Relaxed structures: Fm-3m Ca(100) on Fm-3m TiN(100)

5 cells of Ca(100) on 9 of TiN(100), with [031] along [011]; the film is strained by +2.2% and +2.2% in the plane and −3.6% along its normal. The learned potential PET-MAD placed the film on the substrate, for up to three pairs of terminations. DFT then relaxed up to 6 Å on each side of the interface, with the rest of the substrate held and the rest of the film rigid, and the same atoms of each slab alone.

The interface (Ca25N54Ti54), relaxed in r2SCAN+rVV10:
133
Lattice="8.9787 0 0 0 8.9787 0 0 0 38.4" pbc="T T F"
N 0.001 0 7.208
N 2.994 0 7.208
N 5.987 0 7.208
N 0.001 2.993 7.208
N 2.994 2.993 7.208
N 5.987 2.993 7.208
N 0.001 5.985 7.208
N 2.994 5.985 7.208
N 5.987 5.985 7.208
Ti 1.496 1.494 7.39
Ti 4.489 1.494 7.39
Ti 7.482 1.494 7.39
Ti 1.496 4.487 7.39
Ti 4.489 4.487 7.39
Ti 7.482 4.487 7.39
Ti 1.496 7.48 7.39
Ti 4.489 7.48 7.39
Ti 7.482 7.48 7.39
N 1.496 1.495 9.371
N 4.489 1.495 9.371
N 7.482 1.495 9.371
Ti 2.991 2.991 9.391
Ti 5.984 2.991 9.391
Ti 8.976 2.991 9.391
N 1.496 4.488 9.371
N 4.489 4.488 9.371
N 7.482 4.488 9.371
Ti 2.991 5.984 9.391
Ti 5.984 5.984 9.391
Ti 8.976 5.984 9.391
N 1.496 7.481 9.371
N 4.489 7.481 9.371
N 7.482 7.481 9.371
Ti 2.991 8.977 9.391
Ti 5.984 8.977 9.391
Ti 8.976 8.977 9.391
Ti 1.494 1.496 11.471
Ti 4.487 1.496 11.471
Ti 7.48 1.496 11.471
N -0.001 2.992 11.501
N 2.992 2.992 11.501
N 5.985 2.992 11.501
Ti 1.494 4.489 11.471
Ti 4.487 4.489 11.471
Ti 7.48 4.489 11.471
N -0.001 5.984 11.501
N 2.992 5.984 11.501
N 5.985 5.984 11.501
Ti 1.494 7.482 11.471
Ti 4.487 7.482 11.471
Ti 7.48 7.482 11.471
N -0.001 8.977 11.501
N 2.992 8.977 11.501
N 5.985 8.977 11.501
Ti 2.994 0.004 13.614
Ti 8.975 0.001 13.606
N 1.496 1.493 13.574
N 4.488 1.498 13.572
N 7.479 1.497 13.559
Ti 0.002 2.99 13.613
Ti 2.987 2.994 13.625
Ti 5.983 2.993 13.601
N 1.493 4.49 13.571
N 4.487 4.489 13.562
N 7.48 4.487 13.557
Ti 2.991 5.983 13.607
Ti 5.987 5.987 13.614
Ti 8.977 5.987 13.608
N 1.496 7.484 13.556
N 4.484 7.48 13.571
N 7.481 7.484 13.569
Ti 5.979 8.974 13.619
Ti 7.476 1.47 15.644
Ti 4.463 4.49 15.649
Ti 7.504 4.514 15.636
Ti 1.489 7.489 15.642
N 0.005 0.004 15.701
N 5.975 0.007 15.718
Ti 1.52 1.521 15.684
Ti 4.473 1.501 15.681
N 2.997 2.994 15.736
N 5.992 3.002 15.675
N 8.966 2.983 15.707
Ti 1.49 4.457 15.674
N 0.002 5.995 15.699
N 2.98 5.987 15.694
N 5.982 5.975 15.714
Ti 4.513 7.475 15.679
Ti 7.455 7.491 15.669
N 2.996 8.971 15.714
Ti 6.025 3.042 17.612
Ti 0.003 0.008 17.669
Ti 5.97 0.006 17.708
Ti 8.931 2.953 17.686
Ti 6.008 5.944 17.705
Ti 2.948 5.971 17.651
Ti 8.973 6.024 17.667
Ti 3.007 8.947 17.689
Ti 3.006 3.024 17.752
N 7.494 4.481 17.84
N 1.504 7.495 17.836
N 1.501 1.465 17.942
N 4.516 1.529 17.942
N 7.455 1.504 17.861
N 1.464 4.502 17.942
N 4.502 4.495 17.872
N 4.459 7.445 17.928
N 7.491 7.5 17.935
Ca 5.241 2.043 20.307
Ca 0.82 4.56 20.346
Ca 4.125 6.852 20.339
Ca 1.723 1.032 20.381
Ca 7.59 7.811 20.387
Ca 6.616 5.269 23.036
Ca 8.311 1.774 23.113
Ca 3.048 3.554 23.138
Ca 1.244 7.17 23.162
Ca 4.807 8.917 23.254
Ca 2.112 0.848 25.793
Ca 5.704 2.643 25.793
Ca 0.317 4.439 25.793
Ca 3.908 6.235 25.793
Ca 7.5 8.031 25.793
Ca 8.398 1.74 28.463
Ca 3.011 3.536 28.463
Ca 6.602 5.332 28.463
Ca 1.215 7.128 28.463
Ca 4.807 8.923 28.463
Ca 2.116 0.839 31.079
Ca 5.707 2.634 31.079
Ca 0.32 4.43 31.079
Ca 3.911 6.226 31.079
Ca 7.503 8.022 31.079

The strained slab of Fm-3m Ca(100) alone (Ca25), relaxed in r2SCAN+rVV10:
25
Lattice="8.9787 0 0 0 8.9787 0 0 0 24" pbc="T T F"
Ca 2.108 0.836 6.737
Ca 5.692 2.628 6.731
Ca 0.309 4.422 6.726
Ca 3.905 6.225 6.729
Ca 7.498 8.024 6.727
Ca 8.388 1.74 9.328
Ca 2.999 3.537 9.328
Ca 6.594 5.329 9.326
Ca 1.204 7.123 9.326
Ca 4.796 8.919 9.33
Ca 2.102 0.848 11.988
Ca 5.694 2.643 11.988
Ca 0.306 4.439 11.988
Ca 3.898 6.235 11.988
Ca 7.489 8.03 11.988
Ca 8.388 1.74 14.657
Ca 3.001 3.536 14.657
Ca 6.592 5.332 14.657
Ca 1.205 7.127 14.657
Ca 4.796 8.923 14.657
Ca 2.105 0.838 17.274
Ca 5.697 2.634 17.274
Ca 0.309 4.43 17.274
Ca 3.901 6.226 17.274
Ca 7.492 8.021 17.274
